Relaxed point defects in InAl9Mg5Te20 (I-4)

Each is one defect in a periodic cell, named by the atoms that it adds and removes. Nearby atoms may have rearranged, and its site needn't be the most stable one. Unless it was free, the lattice is the bulk crystal's, which may come from another functional.

One interstitial Al atom (Al19In2Mg10Te40, charge +3), relaxed in r2SCAN+rVV10:
71
Lattice="0 0 11.8744 13.8342 0 0 0 13.8342 0" pbc="T T T"
Al 2.706 5.497 0.003
Te 6.161 1.919 1.304
Te 10.43 3.555 1.302
Te 4.848 6.349 1.317
Te 8.953 7.466 1.291
Te 3.349 10.281 1.28
Te 7.637 11.879 1.273
Te 2.197 0.872 1.406
Te 0.613 4.687 1.372
Te 13.172 9.135 1.355
Te 11.561 12.982 1.436
Al 3.992 8.298 2.832
Mg 8.45 9.72 2.802
Al 7.008 0.005 2.858
Mg 5.492 4.126 2.892
Al 9.709 5.513 2.891
Mg 13.774 6.897 2.927
Mg 2.584 12.415 2.872
Mg 11.054 1.415 2.98
Al 1.345 2.769 3.007
Al 12.402 11.047 2.971
Te 7.747 4.666 4.421
Te 6.135 9.005 4.365
Te 11.593 6.273 4.547
Te 2.194 7.516 4.541
Te 4.88 13.179 4.454
Te 8.808 0.754 4.582
Te 13.232 2.036 4.604
Te 3.352 3.475 4.565
Te 10.468 10.275 4.605
Te 0.522 11.795 4.597
Al 1.301 9.616 5.793
Al 9.713 12.467 5.795
Al 12.402 4.168 5.913
Al 5.527 11.057 5.899
Al 4.101 1.458 6.04
In 6.964 6.748 6.068
Te 10.26 3.377 7.234
Te 0.705 4.977 7.229
Te 1.984 0.549 7.259
Te 6.259 2.22 7.286
Te 13.128 8.853 7.271
Te 11.713 13.264 7.266
Te 4.625 6.022 7.353
Te 9.188 7.759 7.371
Te 3.426 10.395 7.369
Te 7.619 11.681 7.403
Al 11.007 1.439 8.827
Mg 12.423 11.06 8.823
Mg 1.348 2.806 8.853
Al 13.823 6.881 8.879
Al 2.735 12.532 8.93
Mg 6.865 0.146 9.006
Al 5.473 4.114 8.965
Mg 9.702 5.486 8.974
Al 8.319 9.568 9.014
Mg 4.157 8.135 9.051
Te 12.941 2.247 10.388
Te 0.821 11.585 10.413
Te 9.131 0.647 10.498
Te 3.517 3.372 10.535
Te 7.45 4.863 10.518
Te 11.898 6.194 10.526
Te 1.893 7.622 10.538
Te 10.264 10.455 10.51
Te 4.685 13.194 10.519
Te 6.328 8.932 10.563
In 13.78 0.02 11.839
Al 11.08 8.312 11.846
Al 8.302 2.754 11.857
Al 5.494 11.073 11.852

One interstitial Al atom (Al19In2Mg10Te40, charge +2, atomic moments summing to 0.5 μB), relaxed in r2SCAN+rVV10:
71
Lattice="0 0 11.8744 13.8342 0 0 0 13.8342 0" pbc="T T T"
Al 2.71 5.509 0.021
Al 11.075 8.302 0
Te 10.477 3.524 1.243
Te 6.177 1.916 1.257
Te 4.849 6.358 1.334
Te 8.954 7.444 1.32
Te 3.355 10.285 1.309
Te 7.613 11.874 1.317
Te 2.184 0.872 1.425
Te 0.601 4.704 1.368
Te 13.178 9.134 1.363
Te 11.558 12.983 1.445
Mg 8.374 9.682 2.849
Al 6.979 0.035 2.869
Mg 5.516 4.112 2.871
Al 9.715 5.44 2.867
Al 4.045 8.315 2.877
Mg 2.608 12.428 2.904
Mg 11.046 1.418 2.985
Al 1.35 2.795 3.009
Mg 13.779 6.904 2.951
Al 12.397 11.043 2.98
Te 7.836 4.409 4.355
Te 4.827 13.388 4.443
Te 11.576 6.253 4.536
Te 6.152 8.901 4.453
Te 8.821 0.714 4.59
Te 13.234 2.045 4.602
Te 3.316 3.627 4.551
Te 2.194 7.544 4.55
Te 10.459 10.249 4.591
Te 0.519 11.8 4.599
Al 1.315 9.639 5.826
Al 5.508 11.119 5.755
Al 9.691 12.418 5.815
Al 12.401 4.17 5.924
Al 4.067 1.6 6.016
In 7.01 6.568 5.95
Te 0.696 4.988 7.245
Te 1.988 0.602 7.253
Te 6.235 2.253 7.311
Te 10.272 3.379 7.259
Te 13.122 8.857 7.277
Te 11.715 13.238 7.257
Te 4.644 6.019 7.382
Te 9.169 7.74 7.364
Te 3.442 10.426 7.359
Te 7.596 11.653 7.391
Al 11.01 1.412 8.817
Mg 12.4 11.047 8.848
Mg 1.362 2.825 8.869
Al 13.825 6.897 8.897
Al 2.736 12.544 8.897
Mg 6.859 0.119 8.957
Al 5.46 4.139 8.995
Mg 9.705 5.519 8.973
Mg 4.172 8.16 9.022
Al 8.317 9.552 8.996
Te 12.945 2.228 10.372
Te 0.824 11.601 10.398
Te 9.118 0.63 10.468
Te 7.465 4.872 10.525
Te 11.905 6.194 10.54
Te 1.913 7.628 10.539
Te 10.247 10.436 10.538
Te 4.681 13.197 10.503
Te 3.516 3.373 10.576
Te 6.326 8.947 10.568
In 13.78 0.016 11.847
Al 8.321 2.75 11.826
Al 5.488 11.084 11.857

One interstitial In atom (Al18In3Mg10Te40, charge +3), loosely relaxed in r2SCAN+rVV10:
71
Lattice="0 0 11.8744 13.8342 0 0 0 13.8342 0" pbc="T T T"
In 13.774 0.065 0.024
Al 8.358 2.799 0.033
Al 2.709 5.492 0.045
Al 11.127 8.311 0.03
Al 5.519 11.099 0.025
Te 6.21 1.961 1.33
Te 4.849 6.35 1.343
Te 8.995 7.475 1.339
Te 3.377 10.299 1.326
Te 7.655 11.915 1.325
Te 10.481 3.579 1.366
Te 0.621 4.702 1.424
Te 13.202 9.156 1.42
Te 2.201 0.899 1.453
Te 11.57 13.012 1.505
Mg 8.5 9.747 2.821
Al 7.036 0.053 2.899
Mg 5.521 4.148 2.936
Al 4.005 8.298 2.862
Mg 2.579 12.43 2.902
Al 9.743 5.53 2.951
Mg 13.807 6.914 2.986
Al 12.417 11.069 3.03
Mg 11.071 1.44 3.056
Al 1.37 2.797 3.061
Te 6.2 8.915 4.327
Te 4.862 13.299 4.43
Te 7.784 4.657 4.47
Te 3.369 3.538 4.616
Te 11.623 6.301 4.605
Te 2.219 7.542 4.601
Te 8.827 0.766 4.65
Te 13.264 2.061 4.662
Te 10.485 10.293 4.663
Te 0.537 11.816 4.653
Al 1.281 9.627 5.855
Al 9.77 12.493 5.864
Al 12.433 4.195 5.966
In 5.547 11.07 5.953
Al 4.122 1.514 6.081
In 6.989 6.74 6.115
Te 2.017 0.573 7.3
Te 6.285 2.249 7.337
Te 10.289 3.402 7.281
Te 0.736 5.006 7.28
Te 13.108 8.865 7.333
Te 11.782 13.297 7.315
Te 4.644 6.044 7.411
Te 9.204 7.785 7.412
Te 3.335 10.372 7.502
Te 7.747 11.745 7.537
Al 11.047 1.468 8.872
Mg 1.375 2.825 8.892
Al 0.003 6.898 8.934
Mg 12.444 11.087 8.888
Al 5.501 4.139 9.019
Mg 9.728 5.518 9.012
Al 2.731 12.562 8.997
Mg 6.899 0.201 9.083
Mg 4.175 8.134 9.135
Al 8.368 9.587 9.082
Te 12.967 2.291 10.435
Te 0.822 11.627 10.492
Te 9.177 0.687 10.554
Te 3.541 3.378 10.578
Te 7.484 4.894 10.564
Te 11.924 6.191 10.58
Te 1.9 7.629 10.603
Te 6.359 8.962 10.611
Te 10.305 10.458 10.59
Te 4.705 13.212 10.56

One interstitial In atom (Al18In3Mg10Te40, charge +1), relaxed in r2SCAN+rVV10:
71
Lattice="0 0 11.8744 13.8342 0 0 0 13.8342 0" pbc="T T T"
In 13.805 0.05 0.045
Al 8.336 2.753 0.012
Al 11.169 8.258 0.002
Al 5.511 11.114 0.041
Te 6.209 1.908 1.33
Te 10.489 3.547 1.293
Te 4.777 6.324 1.277
Te 9.029 7.457 1.296
Te 3.355 10.331 1.327
Te 7.644 11.956 1.324
Te 0.605 4.668 1.409
Te 13.225 9.111 1.403
Te 2.232 0.851 1.491
Te 11.567 13.007 1.468
Al 4.012 8.297 2.825
Mg 8.474 9.744 2.766
Mg 5.491 4.125 2.858
Al 9.736 5.482 2.883
Al 6.929 0.006 3.006
Mg 11.069 1.427 3.019
Al 1.411 2.783 3.048
Mg 13.825 6.885 2.989
Al 12.429 11.057 2.98
Mg 2.803 12.46 3.064
Te 6.213 8.86 4.152
Te 7.803 4.523 4.38
Te 8.877 0.747 4.615
Te 13.264 2.061 4.618
Te 3.397 3.517 4.608
Te 11.593 6.272 4.556
Te 2.209 7.555 4.581
Te 10.489 10.305 4.599
Te 0.544 11.796 4.576
Te 5.024 13.062 4.664
Al 4.201 1.391 5.945
Al 12.42 4.18 5.931
In 6.986 6.68 5.904
Al 1.208 9.625 5.86
Al 9.837 12.502 5.876
In 5.988 9.577 7.026
Te 2.052 0.596 7.245
Te 0.721 5.009 7.231
Te 6.284 2.248 7.313
Te 10.3 3.384 7.278
Te 12.985 8.826 7.277
Te 11.896 13.316 7.286
Te 4.672 6.049 7.393
Te 9.159 7.766 7.378
Te 3.153 10.423 7.446
Te 7.879 11.828 7.522
Mg 1.377 2.805 8.814
Al 11.068 1.433 8.861
Al 13.804 6.905 8.878
Mg 12.461 11.076 8.862
Al 2.693 12.543 8.933
Mg 6.902 0.158 9.014
Al 5.485 4.121 8.974
Mg 9.683 5.52 8.977
Mg 4.13 8.234 9.081
Al 8.389 9.673 9.051
Te 13.004 2.264 10.411
Te 9.171 0.666 10.521
Te 3.515 3.347 10.527
Te 7.464 4.858 10.549
Te 11.916 6.139 10.527
Te 0.813 11.642 10.486
Te 4.696 13.181 10.493
Te 1.879 7.597 10.552
Te 6.375 8.986 10.644
Te 10.358 10.407 10.596
Al 2.665 5.451 11.857

One interstitial In atom (Al18In3Mg10Te40, charge +2, atomic moments summing to 0.6 μB), relaxed in r2SCAN+rVV10:
71
Lattice="0 0 11.8744 13.8342 0 0 0 13.8342 0" pbc="T T T"
In 13.747 0.083 0.035
Al 8.373 2.825 0.019
Al 2.686 5.463 0.026
Al 11.16 8.287 0.045
Al 5.517 11.1 0.03
Te 6.235 1.985 1.311
Te 4.816 6.323 1.311
Te 9.018 7.467 1.334
Te 3.383 10.289 1.339
Te 7.645 11.925 1.338
Te 10.492 3.582 1.366
Te 0.601 4.694 1.419
Te 13.224 9.146 1.438
Te 2.184 0.899 1.451
Te 11.553 13.014 1.516
Mg 8.478 9.733 2.819
Al 7.017 0.078 2.907
Mg 5.517 4.152 2.934
Al 4.022 8.269 2.861
Mg 2.605 12.439 2.912
Al 9.731 5.518 2.955
Mg 13.819 6.905 2.999
Al 12.42 11.068 3.032
Mg 11.061 1.441 3.067
Al 1.382 2.806 3.06
Te 6.227 8.794 4.248
Te 4.834 13.423 4.367
Te 7.796 4.6 4.475
Te 3.348 3.611 4.624
Te 11.618 6.292 4.599
Te 2.21 7.552 4.606
Te 0.543 11.804 4.645
Te 8.838 0.75 4.66
Te 13.27 2.064 4.655
Te 10.482 10.305 4.652
Al 1.249 9.62 5.895
Al 9.814 12.499 5.908
Al 4.12 1.551 6.042
Al 12.432 4.191 5.963
In 5.569 11.07 5.962
In 6.983 6.722 6.071
Te 2.031 0.577 7.287
Te 6.276 2.25 7.348
Te 10.293 3.4 7.281
Te 0.725 5.007 7.287
Te 13.033 8.844 7.321
Te 11.864 13.323 7.311
Te 4.654 6.055 7.424
Te 9.18 7.785 7.407
Te 3.218 10.333 7.563
Te 7.889 11.792 7.626
Al 11.053 1.46 8.868
Mg 1.37 2.808 8.877
Al 13.824 6.911 8.93
Mg 12.441 11.085 8.889
Al 5.499 4.141 9.017
Mg 9.73 5.531 8.995
Al 2.709 12.537 8.985
Mg 6.903 0.182 9.083
Mg 4.163 8.16 9.137
Al 8.395 9.614 9.087
Te 12.962 2.305 10.431
Te 7.49 4.912 10.55
Te 0.799 11.656 10.512
Te 4.693 13.199 10.549
Te 9.179 0.707 10.556
Te 3.533 3.356 10.564
Te 11.928 6.169 10.577
Te 1.892 7.612 10.605
Te 6.367 8.974 10.603
Te 10.335 10.427 10.623

Te in place of one Mg atom (Al18In2Mg9Te41, charge +2), relaxed in r2SCAN+rVV10:
70
Lattice="0 0 11.8744 13.8342 0 0 0 13.8342 0" pbc="T T T"
Al 11.087 8.343 0.021
Al 5.515 11.07 0.009
Al 2.732 5.559 0.079
In 0.023 13.776 0.086
Te 6.19 1.949 1.331
Te 10.456 3.511 1.314
Te 4.881 6.353 1.345
Te 8.973 7.485 1.333
Te 3.38 10.269 1.33
Te 7.634 11.901 1.332
Te 0.636 4.698 1.393
Te 13.194 9.156 1.379
Te 2.256 0.858 1.47
Te 11.579 12.987 1.471
Mg 5.546 4.15 2.933
Al 9.715 5.512 2.892
Mg 13.83 6.945 2.948
Al 4.137 8.323 2.932
Mg 8.313 9.698 2.924
Mg 11.04 1.38 3.047
Al 1.409 2.787 3.03
Al 12.42 11.051 3.032
Mg 2.792 12.414 3.01
Al 6.912 13.826 2.958
Te 7.799 4.656 4.471
Te 11.623 6.286 4.534
Te 6.07 9.141 4.486
Te 8.828 0.73 4.604
Te 13.273 2.041 4.613
Te 3.37 3.541 4.611
Te 2.2 7.557 4.558
Te 10.469 10.309 4.616
Te 0.583 11.779 4.605
Te 4.987 13.09 4.603
Al 4.224 1.413 5.879
Al 12.372 4.159 5.866
In 6.94 6.899 5.917
Al 1.407 9.659 5.934
Al 9.65 12.44 5.932
Te 2.058 0.393 7.141
Te 0.687 5.14 7.161
Te 6.265 2.192 7.334
Te 10.296 3.4 7.279
Te 13.107 8.851 7.259
Te 3.548 10.456 7.254
Te 7.568 11.613 7.313
Te 11.79 13.278 7.258
Te 4.678 6.057 7.376
Te 9.156 7.776 7.383
Al 10.983 1.393 8.803
Mg 12.399 11.055 8.848
Te 1.398 2.761 8.854
Al 5.571 4.159 8.915
Al 2.817 12.344 8.91
Mg 6.92 13.794 8.909
Mg 9.692 5.568 8.964
Al 13.802 6.992 8.97
Mg 4.179 8.303 8.954
Al 8.323 9.7 8.955
Te 0.817 11.6 10.409
Te 9.139 0.637 10.504
Te 12.852 2.263 10.547
Te 1.963 7.626 10.535
Te 6.36 8.965 10.547
Te 10.278 10.451 10.545
Te 4.7 13.186 10.511
Te 7.486 4.878 10.556
Te 11.895 6.205 10.567
Te 3.704 3.378 10.696
Al 8.311 2.741 11.859

Te in place of one Mg atom (Al18In2Mg9Te41, charge +1, atomic moments summing to 0.6 μB), relaxed in r2SCAN+rVV10:
70
Lattice="0 0 11.8744 13.8342 0 0 0 13.8342 0" pbc="T T T"
Al 11.089 8.344 0.006
In 13.775 0.004 0.056
Al 2.746 5.611 0.054
Te 10.443 3.53 1.337
Te 8.977 7.489 1.329
Te 3.372 10.285 1.33
Te 7.628 11.894 1.316
Te 2.214 0.877 1.432
Te 6.219 1.926 1.35
Te 0.653 4.72 1.37
Te 4.883 6.389 1.362
Te 13.188 9.159 1.376
Te 11.549 12.985 1.496
Mg 5.535 4.149 2.911
Al 9.712 5.522 2.91
Mg 13.825 6.942 2.949
Al 4.131 8.348 2.946
Mg 8.31 9.697 2.913
Al 1.404 2.805 3.014
Al 12.408 11.046 3.031
Mg 2.773 12.45 2.984
Al 6.94 13.816 2.963
Mg 11.046 1.398 3.061
Te 7.778 4.676 4.468
Te 11.625 6.29 4.543
Te 6.075 9.165 4.491
Te 8.834 0.725 4.622
Te 13.277 2.074 4.607
Te 3.37 3.545 4.597
Te 2.199 7.551 4.556
Te 10.457 10.302 4.617
Te 0.581 11.76 4.586
Te 4.987 13.093 4.576
Al 4.213 1.411 5.861
Al 12.44 4.2 5.925
In 6.933 6.916 5.92
Al 1.399 9.644 5.935
Al 9.656 12.435 5.938
Te 2.054 0.349 7.062
Te 10.293 3.409 7.239
Te 6.248 2.196 7.327
Te 0.731 5.027 7.259
Te 13.103 8.859 7.265
Te 3.548 10.408 7.259
Te 7.566 11.619 7.315
Te 11.781 13.286 7.26
Te 4.681 6.057 7.363
Te 9.153 7.778 7.388
Al 10.954 1.413 8.795
Mg 12.411 11.063 8.844
Al 5.592 4.182 8.917
Al 13.818 6.937 8.912
Al 2.799 12.339 8.852
Mg 6.894 13.805 8.905
Mg 9.726 5.555 8.951
Mg 4.165 8.274 8.962
Al 8.321 9.705 8.953
Te 1.554 2.31 9.168
Te 0.805 11.652 10.405
Te 9.109 0.634 10.489
Te 12.769 2.288 10.533
Te 7.532 4.883 10.54
Te 1.934 7.667 10.524
Te 6.352 8.975 10.54
Te 10.278 10.459 10.537
Te 4.67 13.189 10.484
Te 11.904 6.217 10.556
Te 3.815 3.481 10.748
Al 8.319 2.742 11.861
Al 5.497 11.084 11.868

Te in place of one Al atom (Al17In2Mg10Te41, charge +3), loosely relaxed in r2SCAN+rVV10:
70
Lattice="0 0 11.8744 13.8342 0 0 0 13.8342 0" pbc="T T T"
Al 8.321 2.739 0.009
Al 11.163 8.412 0.082
Al 5.484 10.995 0.061
Te 0.363 4.848 1.019
Te 2.488 0.757 1.128
Te 6.173 1.95 1.316
Te 10.475 3.526 1.312
Te 9.029 7.508 1.321
Te 7.618 11.879 1.311
Te 4.752 6.306 1.365
Te 13.25 9.202 1.438
Te 3.358 10.215 1.369
Te 11.666 13.022 1.486
Mg 5.555 4.147 2.923
Al 9.725 5.491 2.876
Mg 8.315 9.697 2.919
Al 6.879 13.831 2.916
Mg 10.995 1.387 3.037
Te 1.363 2.751 2.979
Mg 0.003 6.959 2.968
Al 4.132 8.291 2.976
Mg 2.784 12.394 2.997
Al 12.434 11.083 3.073
Te 7.812 4.655 4.444
Te 11.678 6.124 4.518
Te 6.094 9.129 4.503
Te 8.765 0.77 4.564
Te 2.207 7.529 4.587
Te 10.443 10.345 4.63
Te 0.589 11.801 4.627
Te 4.943 13.17 4.569
Te 3.416 3.693 4.838
Te 13.126 1.713 4.967
In 7.045 6.899 5.897
Al 1.414 9.656 5.925
Al 9.578 12.495 5.868
Al 4.217 1.382 6.039
Al 12.364 4.105 6.054
Te 11.745 13.47 7.135
Te 4.749 5.918 7.245
Te 13.081 8.837 7.192
Te 3.569 10.476 7.215
Te 2.093 0.554 7.33
Te 0.679 4.961 7.293
Te 6.335 2.159 7.377
Te 10.191 3.449 7.355
Te 7.571 11.68 7.387
Te 9.215 7.752 7.456
Mg 12.447 11.08 8.701
Mg 4.199 8.262 8.79
Al 10.963 1.485 8.887
Mg 1.402 2.775 8.858
Al 0.076 6.984 8.861
Al 2.74 12.35 8.856
Al 5.574 4.098 8.965
Al 8.345 9.714 8.965
Mg 6.872 0.001 9.052
Mg 9.731 5.555 9.125
Te 12.986 2.196 10.38
Te 2.015 7.749 10.435
Te 0.785 11.506 10.359
Te 3.545 3.443 10.503
Te 6.341 8.949 10.498
Te 10.359 10.464 10.489
Te 9.134 0.61 10.553
Te 7.473 4.887 10.608
Te 4.542 13.143 10.644
Te 12.099 6.246 10.674
Al 2.713 5.596 11.746
In 13.829 13.768 11.772

Mg in place of one Te atom (Al18In2Mg11Te39, charge +2), relaxed in r2SCAN+rVV10:
70
Lattice="0 0 11.8744 13.8342 0 0 0 13.8342 0" pbc="T T T"
Al 2.745 5.545 0.081
Te 11.909 12.942 1.209
Te 2.296 0.853 1.346
Te 6.189 1.977 1.335
Te 10.463 3.567 1.261
Te 0.626 4.723 1.364
Te 4.858 6.405 1.364
Te 8.965 7.493 1.36
Te 13.139 9.073 1.408
Te 3.49 10.44 1.43
Te 7.652 11.944 1.363
Mg 11.161 1.324 2.791
Al 1.374 2.72 2.938
Al 9.705 5.476 2.896
Mg 8.293 9.722 2.93
Al 6.905 0.059 2.981
Mg 5.5 4.14 2.952
Al 4.118 8.321 2.981
Al 12.444 11.143 2.974
Mg 0.04 6.834 3.058
Mg 2.8 12.65 3.101
Te 8.959 0.75 4.473
Te 13.241 2.024 4.536
Te 7.772 4.677 4.474
Te 6.032 9.224 4.516
Te 3.302 3.476 4.572
Te 11.599 6.258 4.552
Te 2.2 7.651 4.625
Te 10.502 10.348 4.551
Te 0.57 11.85 4.574
Te 5.023 13.13 4.682
Al 12.404 4.132 5.893
In 6.926 6.933 5.882
Al 1.366 9.774 5.948
Al 9.692 12.49 5.873
Al 4.137 1.407 5.993
Te 0.694 4.992 7.226
Te 11.817 13.321 7.24
Te 6.243 2.26 7.309
Te 10.324 3.336 7.3
Te 4.68 6.078 7.323
Te 13.099 8.885 7.271
Te 7.611 11.658 7.289
Te 1.976 0.616 7.357
Te 9.147 7.788 7.369
Te 3.327 10.599 7.51
Mg 11.921 10.964 8.573
Al 13.75 6.895 8.838
Mg 6.931 0.047 8.851
Al 11.075 1.402 8.915
Mg 1.328 2.86 8.901
Al 5.511 4.185 8.945
Mg 9.655 5.514 8.917
Mg 4.238 8.327 8.852
Al 8.297 9.711 8.921
Al 2.654 12.595 9.093
Te 1.964 7.635 10.397
Te 9.109 0.649 10.496
Te 13.1 1.934 10.495
Te 3.523 3.492 10.525
Te 7.47 4.898 10.539
Te 11.888 6.165 10.511
Te 6.339 8.996 10.535
Te 4.726 13.271 10.539
Te 10.205 10.453 10.613
In 0.472 13.33 11.429
Mg 1.297 10.163 11.566
Al 11.028 8.263 11.824
Al 5.602 11.165 11.818
Al 8.307 2.765 11.855

Mg in place of one Te atom (Al18In2Mg11Te39, charge +4), relaxed in r2SCAN+rVV10:
70
Lattice="0 0 11.8744 13.8342 0 0 0 13.8342 0" pbc="T T T"
Al 2.794 5.419 0.067
Mg 1.429 9.287 0.328
In 13.582 0.584 0.412
Te 6.172 1.976 1.284
Te 10.461 3.57 1.297
Te 4.896 6.409 1.273
Te 8.925 7.485 1.329
Te 7.666 11.943 1.325
Te 2.267 0.932 1.425
Te 0.626 4.723 1.357
Te 3.565 10.486 1.49
Te 11.494 13.001 1.452
Te 12.885 9.061 1.575
Al 6.912 0.07 2.911
Mg 5.573 4.191 2.875
Al 9.709 5.506 2.896
Mg 8.305 9.704 2.888
Al 1.434 2.87 3.048
Al 4.219 8.294 2.954
Mg 10.982 1.48 3.064
Mg 13.787 6.789 3.098
Al 12.379 11.196 3.136
Mg 2.726 12.647 3.151
Te 7.784 4.695 4.464
Te 2.227 7.6 4.489
Te 6.102 9.205 4.489
Te 8.765 0.851 4.585
Te 13.285 2.043 4.567
Te 3.404 3.655 4.566
Te 11.557 6.254 4.608
Te 5.012 13.195 4.588
Te 10.406 10.407 4.67
Te 0.546 11.855 4.652
Al 1.41 9.689 5.842
Al 4.25 1.536 5.855
Al 12.412 4.134 5.924
In 6.969 6.939 5.889
Al 9.565 12.597 5.907
Te 2.105 0.596 7.145
Te 10.282 3.358 7.244
Te 0.738 4.939 7.211
Te 13.216 8.776 7.196
Te 3.558 10.365 7.216
Te 11.739 13.287 7.232
Te 6.308 2.286 7.299
Te 4.72 6.083 7.33
Te 7.518 11.69 7.334
Te 9.147 7.84 7.435
Mg 11.422 10.643 7.99
Al 3.43 12.615 8.369
Al 10.976 1.399 8.839
Mg 1.502 2.783 8.817
Al 13.735 6.815 8.811
Mg 7.008 0.122 8.898
Al 5.549 4.185 8.936
Mg 9.686 5.516 8.913
Mg 4.307 8.284 8.893
Al 8.247 9.754 8.975
Te 13 2.3 10.265
Te 2.023 7.437 10.326
Te 3.601 3.378 10.521
Te 7.5 4.913 10.525
Te 11.895 6.176 10.539
Te 10.277 10.508 10.496
Te 4.698 13.294 10.483
Te 9.155 0.66 10.551
Te 6.348 8.977 10.598
Al 10.925 8.289 11.728
Al 5.624 11.178 11.764
Al 8.314 2.795 11.852

Mg in place of one Te atom (Al18In2Mg11Te39, charge -2), relaxed in r2SCAN+rVV10:
70
Lattice="0 0 11.8744 13.8342 0 0 0 13.8342 0" pbc="T T T"
Al 8.337 2.744 0.003
Te 10.469 3.545 1.334
Te 4.833 6.36 1.308
Te 9.014 7.515 1.324
Te 3.353 10.449 1.265
Te 2.191 0.967 1.42
Te 6.217 1.963 1.356
Te 0.644 4.753 1.398
Te 13.143 9.208 1.377
Te 7.647 11.939 1.367
Te 11.595 13.055 1.459
Al 4.069 8.379 2.816
Mg 5.454 4.133 2.95
Al 9.706 5.51 2.888
Mg 8.36 9.733 2.897
Al 6.923 0.033 3.012
Mg 11.086 1.368 3.042
Al 1.451 2.799 3.028
Mg 13.815 6.969 2.952
Al 12.368 11.187 3.01
Mg 2.739 12.654 2.985
Te 7.746 4.717 4.442
Te 6.049 9.176 4.357
Te 11.61 6.262 4.54
Te 2.214 7.597 4.488
Te 13.29 2.073 4.619
Te 10.478 10.297 4.624
Te 0.583 11.797 4.553
Te 4.968 13.144 4.611
Te 8.872 0.71 4.655
Te 3.359 3.537 4.704
Al 12.444 4.17 5.932
In 6.879 6.961 5.877
Al 1.44 9.699 5.905
Al 4.101 1.363 6.045
Al 9.714 12.415 5.997
Te 13.095 8.875 7.138
Te 3.577 10.506 7.149
Te 6.262 2.239 7.31
Te 10.344 3.346 7.292
Te 0.71 4.971 7.3
Te 7.558 11.618 7.291
Te 4.697 6.102 7.399
Te 9.1 7.769 7.386
Te 11.814 13.158 7.392
Te 2.092 0.44 7.45
Al 13.789 6.992 8.8
Mg 4.133 8.416 8.837
Mg 6.989 0.021 8.874
Al 11.161 1.394 8.894
Mg 1.33 2.695 8.867
Al 5.514 4.146 8.949
Mg 9.695 5.514 8.931
Al 8.255 9.701 8.958
Mg 12.672 10.96 9.133
Al 2.615 12.136 9.219
Te 1.94 7.65 10.44
Te 4.82 13.236 10.428
Te 9.163 0.682 10.476
Te 13.063 2.03 10.511
Te 3.533 3.412 10.509
Te 7.497 4.864 10.535
Te 11.904 6.269 10.49
Te 6.268 9 10.541
Te 10.198 10.486 10.495
Mg 1.028 10.529 10.91
In 0.216 13.224 11.497
Al 11.071 8.403 11.793
Al 5.557 11.205 11.821
Al 2.722 5.515 11.86

Mg in place of one Te atom (Al18In2Mg11Te39, charge +1, atomic moments summing to 0.4 μB), relaxed in r2SCAN+rVV10:
70
Lattice="0 0 11.8744 13.8342 0 0 0 13.8342 0" pbc="T T T"
Al 2.749 5.564 0.038
Te 2.133 0.818 1.341
Te 6.171 1.954 1.325
Te 10.451 3.568 1.294
Te 0.64 4.723 1.341
Te 4.868 6.386 1.339
Te 9.021 7.528 1.331
Te 13.195 9.198 1.335
Te 7.65 11.953 1.342
Te 3.446 10.425 1.377
Te 11.574 13.001 1.45
Mg 5.494 4.131 2.942
Al 9.723 5.521 2.895
Mg 0.005 6.908 2.932
Al 4.086 8.311 2.922
Mg 8.323 9.741 2.902
Al 6.914 0.051 2.981
Mg 11.075 1.418 2.981
Al 1.378 2.738 2.95
Al 12.377 11.132 3.024
Mg 2.76 12.624 3.069
Te 7.777 4.703 4.45
Te 6.047 9.178 4.429
Te 11.635 6.303 4.542
Te 2.179 7.554 4.547
Te 8.879 0.741 4.596
Te 13.262 2.066 4.586
Te 3.317 3.457 4.591
Te 10.477 10.278 4.622
Te 0.562 11.795 4.579
Te 4.999 13.127 4.627
Al 12.437 4.185 5.915
In 6.929 6.94 5.892
Al 1.437 9.694 5.894
Al 9.68 12.441 5.918
Al 4.111 1.357 6.009
Te 3.58 10.471 7.197
Te 6.23 2.224 7.315
Te 10.331 3.385 7.288
Te 0.721 4.972 7.287
Te 4.693 6.059 7.33
Te 7.582 11.646 7.306
Te 11.797 13.317 7.26
Te 2.013 0.47 7.385
Te 9.161 7.782 7.375
Te 13.189 8.985 7.371
Mg 4.262 8.328 8.839
Mg 6.879 0.018 8.892
Al 11.058 1.428 8.894
Mg 1.326 2.726 8.903
Al 5.51 4.157 8.943
Mg 9.679 5.533 8.945
Al 13.814 6.923 8.868
Al 8.34 9.727 8.919
Mg 12.386 11.172 8.869
Al 2.686 12.221 8.965
Te 1.993 7.702 10.425
Te 9.092 0.671 10.475
Te 13.035 1.953 10.508
Te 3.512 3.479 10.517
Te 7.473 4.886 10.535
Te 11.917 6.202 10.519
Te 6.378 9 10.537
Te 10.289 10.488 10.542
Te 4.648 13.186 10.479
Mg 1.323 10.523 11.264
In 0.071 13.286 11.656
Al 11.091 8.332 11.811
Al 5.584 11.16 11.821
Al 8.3 2.763 11.867
